Relaxed crystal structures

Li3Ni3MnO8 (C2/m), relaxed in r2SCAN:
{"group": "C2/m", "cell": {"a": 10.076, "b": 5.611, "c": 5.731, "beta": 124.35}, "sites": [["Li", "2a", 0, 0, 0], ["Li", "4e", 0.25, 0.25, 0], ["Ni", "2c", 0, 0, 0.5], ["Ni", "4f", 0.25, 0.25, 0.5], ["Mn", "2d", 0, 0.5, 0.5], ["O", "4i", 0.2237, 0, 0.7035], ["O", "4i", 0.2692, 0, 0.283], ["O", "8j", 0.0009, 0.2456, 0.7214]]}

LiNi4O8 (Cm), relaxed in r2SCAN:
{"group": "Cm", "cell": {"a": 9.087, "b": 5.491, "c": 4.785, "beta": 98.54}, "sites": [["Ni", "2a", 0, 0, 0.5], ["Ni", "4b", -0.0044, 0.2532, -0.0064], ["Ni", "2a", 0.7136, 0, 0.5434], ["Li", "2a", 0.2914, 0, 0.4097], ["O", "4b", 0.8749, 0.2224, 0.6395], ["O", "4b", 0.1149, 0.2383, 0.3485], ["O", "2a", 0.1031, 0, 0.8568], ["O", "2a", 0.8928, 0, 0.1423], ["O", "2a", 0.6082, 0, 0.8722], ["O", "2a", 0.3859, 0, 0.0939]]}

Li2NiO2 (P-3m1), relaxed in r2SCAN:
{"group": "P-3m1", "cell": {"a": 3.089, "c": 5.001}, "sites": [["Ni", "1a", 0, 0, 0], ["O", "2d", "1/3", "2/3", 0.2338], ["Li", "2d", "1/3", "2/3", 0.6435]]}

Mg2Ni3O8 (C2/m), no spin, relaxed in r2SCAN:
{"group": "C2/m", "cell": {"a": 9.937, "b": 5.586, "c": 4.744, "beta": 107.98}, "sites": [["Ni", "2c", 0, 0, 0.5], ["Ni", "4g", 0, 0.2544, 0], ["Mg", "4i", 0.7193, 0, 0.6428], ["O", "8j", 0.8879, 0.2262, 0.6094], ["O", "4i", 0.1026, 0, 0.9015], ["O", "4i", 0.608, 0, 0.9354]]}

Li2Ni3O6 (C2/m), relaxed in r2SCAN:
{"group": "C2/m", "cell": {"a": 4.871, "b": 8.522, "c": 5.049, "beta": 109.47}, "sites": [["Ni", "2b", 0, 0.5, 0], ["Ni", "4g", 0, 0.165, 0], ["Li", "4h", 0, 0.6653, 0.5], ["O", "4i", 0.2276, 0, 0.2119], ["O", "8j", 0.2466, 0.3192, 0.2121]]}

Li2NiMn2O6 (C2/m), relaxed in r2SCAN:
{"group": "C2/m", "cell": {"a": 4.918, "b": 8.645, "c": 5.06, "beta": 108.58}, "sites": [["Ni", "2b", 0, 0.5, 0], ["Mn", "4g", 0, 0.1644, 0], ["Li", "4h", 0, 0.6642, 0.5], ["O", "4i", 0.2256, 0, 0.2138], ["O", "8j", 0.2431, 0.3185, 0.2153]]}

Li5NiO4 (C2/m), relaxed in r2SCAN:
{"group": "C2/m", "cell": {"a": 10.51, "b": 6.174, "c": 4.919, "beta": 91.07}, "sites": [["Ni", "2a", 0, 0, 0], ["Ni", "2b", 0, 0.5, 0], ["Li", "4e", 0.25, 0.25, 0], ["O", "4i", 0.1546, 0, 0.2272], ["O", "4i", 0.6588, 0, 0.2674], ["O", "8j", 0.9237, 0.2323, 0.2143], ["Li", "4i", 0.1727, 0, 0.6579], ["Li", "4i", 0.6704, 0, 0.6683], ["Li", "8j", 0.9136, 0.2483, 0.6349]]}
